Relaxed structures: Be2ScN2Cl

In Be2ScN2Cl, every Sc atom was replaced by Al, Y or In. Each began in the structure of Be2ScN2Cl, and the atoms and the lattice relaxed within its symmetry.

Be2YN2Cl (P-6m2), held on the lattice of Be2ScN2Cl, relaxed in PBE (Quantum ESPRESSO):
{"group": "P-6m2", "cell": {"a": 3.002, "c": 8.191}, "sites": [["Be", "2g", 0, 0, 0.2358], ["Cl", "1a", 0, 0, 0], ["N", "2h", "1/3", "2/3", 0.3125], ["Y", "1f", "2/3", "1/3", 0.5]]}
